Relaxed point defects in Y2Ge5 (Pmmn)

Each is one defect in a periodic cell, named by the atoms that it adds and removes. Nearby atoms may have rearranged, and its site needn't be the most stable one. Unless it was free, the lattice is the bulk crystal's, which may come from another functional.

Sb in place of one Y atom (Ge60SbY23), relaxed in r2SCAN:
84
Lattice="3.8967 -8.0215 0 7.7935 8.0215 0 15.5869 20.0538 18.8324" pbc="T T T"
Ge 4.842 -0.979 0.101
Ge 8.825 -0.98 0.109
Ge 4.808 2.993 0.115
Ge 8.804 3.002 0.095
Sb 8.736 9.026 1.598
Y 4.862 -2.987 2.379
Y 4.857 1.003 2.406
Y 8.802 1.008 2.4
Y 4.875 5.015 2.388
Y 8.787 5.004 2.379
Ge 6.829 -1.007 3.332
Ge 6.823 3.019 3.336
Ge 10.769 2.987 3.423
Ge 6.867 7.054 3.425
Ge 10.677 7.055 3.42
Ge 10.676 10.992 3.421
Ge 8.768 -1.016 4.942
Ge 8.77 3.012 4.932
Ge 12.676 7.011 4.932
Ge 12.673 11.042 4.94
Ge 12.671 3.019 5.018
Ge 8.771 7.005 5.017
Y 10.711 1 5.939
Y 10.73 9.022 5.935
Y 14.616 9.023 5.919
Y 6.826 5.006 5.951
Y 10.722 5.013 5.957
Y 14.612 5.018 5.955
Ge 10.732 3.007 8.191
Ge 8.773 5.028 8.235
Ge 12.669 5.009 8.236
Ge 10.713 7.021 8.192
Ge 14.624 7.027 8.191
Ge 8.771 9.029 8.225
Ge 12.677 9.035 8.222
Ge 16.555 9.029 8.222
Ge 10.715 11.027 8.19
Ge 14.62 11.023 8.191
Ge 12.667 13.042 8.223
Ge 14.624 15.036 8.189
Ge 14.613 7.016 10.65
Ge 10.718 11.022 10.65
Ge 14.62 11.032 10.649
Ge 18.51 11.022 10.65
Ge 14.615 15.039 10.649
Ge 18.518 15.044 10.65
Ge 12.669 5.019 10.693
Ge 12.664 9.023 10.684
Ge 16.565 9.029 10.683
Ge 12.667 13.039 10.682
Ge 16.554 13.035 10.691
Ge 16.56 17.053 10.686
Y 12.668 11.038 12.931
Y 16.563 11.036 12.936
Y 12.667 15.044 12.934
Y 16.562 15.039 12.932
Y 20.462 15.044 12.938
Y 16.562 19.055 12.937
Ge 14.62 9.036 13.907
Ge 14.615 13.038 13.909
Ge 18.506 13.038 13.911
Ge 14.608 17.042 13.903
Ge 18.512 17.049 13.894
Ge 18.517 21.06 13.911
Ge 16.563 9.025 15.5
Ge 16.547 13.036 15.499
Ge 20.459 13.037 15.489
Ge 16.555 17.037 15.475
Ge 20.467 17.058 15.479
Ge 20.475 21.056 15.498
Y 18.501 11.017 16.414
Y 18.499 15.057 16.418
Y 22.418 15.054 16.412
Y 18.52 19.039 16.419
Y 22.404 19.047 16.512
Y 22.411 23.066 16.514
Ge 18.736 21.054 18.591
Ge 26.078 21.064 18.588
Ge 20.475 15.238 18.68
Ge 16.554 18.856 18.681
Ge 18.51 17.044 18.776
Ge 22.437 16.957 18.808
Ge 22.408 21.049 18.814
Ge 22.383 25.152 18.815

Sb in place of one Ge atom (Ge59SbY24), relaxed in r2SCAN:
84
Lattice="3.8967 -8.0215 0 7.7935 8.0215 0 15.5869 20.0538 18.8324" pbc="T T T"
Sb 4.872 -5.01 0.042
Ge 0.955 -0.974 0.084
Ge 4.897 -1.024 0.081
Ge 8.77 -1.001 0.094
Ge 4.894 3 0.08
Ge 8.753 3.024 0.079
Y 4.871 -2.979 2.391
Y 4.873 1.002 2.372
Y 8.766 1.007 2.369
Y 4.872 5.011 2.371
Y 8.765 5.016 2.373
Y 8.768 8.998 2.392
Ge 6.823 -0.997 3.341
Ge 6.819 3.008 3.333
Ge 10.715 3.01 3.336
Ge 6.814 7.014 3.341
Ge 10.716 11.028 3.336
Ge 10.715 7.019 3.351
Ge 8.767 -1.003 4.929
Ge 8.768 3.009 4.92
Ge 12.664 3.007 4.92
Ge 8.764 7.012 4.933
Ge 12.666 7.024 4.934
Ge 12.662 11.026 4.92
Y 10.714 1.002 5.909
Y 6.816 5.008 5.908
Y 10.716 5.01 5.912
Y 14.613 5.01 5.909
Y 10.714 9.022 5.911
Y 14.614 9.024 5.908
Ge 10.72 3.005 8.169
Ge 8.766 5.021 8.202
Ge 12.664 5.022 8.203
Ge 10.721 7.017 8.17
Ge 14.614 7.019 8.169
Ge 8.764 9.027 8.202
Ge 12.664 9.027 8.202
Ge 16.561 9.029 8.202
Ge 10.72 11.029 8.17
Ge 14.615 11.028 8.169
Ge 12.663 13.04 8.202
Ge 14.617 15.038 8.168
Ge 14.615 7.013 10.63
Ge 10.718 11.023 10.631
Ge 14.615 11.026 10.63
Ge 18.51 11.023 10.63
Ge 14.614 15.036 10.63
Ge 18.511 15.038 10.631
Ge 12.66 5.017 10.663
Ge 12.661 9.025 10.664
Ge 16.558 9.025 10.663
Ge 12.663 13.036 10.663
Ge 16.557 13.036 10.663
Ge 16.558 17.048 10.663
Y 12.666 11.03 12.923
Y 16.562 11.032 12.923
Y 12.665 15.041 12.923
Y 16.563 15.043 12.923
Y 20.459 15.042 12.925
Y 16.562 19.056 12.923
Ge 14.614 9.024 13.912
Ge 14.614 13.036 13.901
Ge 18.51 13.037 13.912
Ge 14.613 17.047 13.901
Ge 18.51 17.047 13.908
Ge 18.51 21.057 13.909
Ge 16.568 9.029 15.492
Ge 16.555 13.03 15.493
Ge 20.458 13.039 15.499
Ge 20.459 17.041 15.498
Ge 16.555 17.051 15.49
Ge 20.465 21.051 15.489
Y 18.477 15.042 16.447
Y 22.44 15.036 16.448
Y 18.51 11.029 16.461
Y 18.51 19.049 16.457
Y 22.405 19.049 16.46
Y 22.406 23.061 16.462
Ge 22.486 17.094 18.747
Ge 26.223 21.004 18.748
Ge 18.419 17.108 18.755
Ge 18.591 20.985 18.756
Ge 22.393 21.048 18.753
Ge 22.409 25.068 18.754
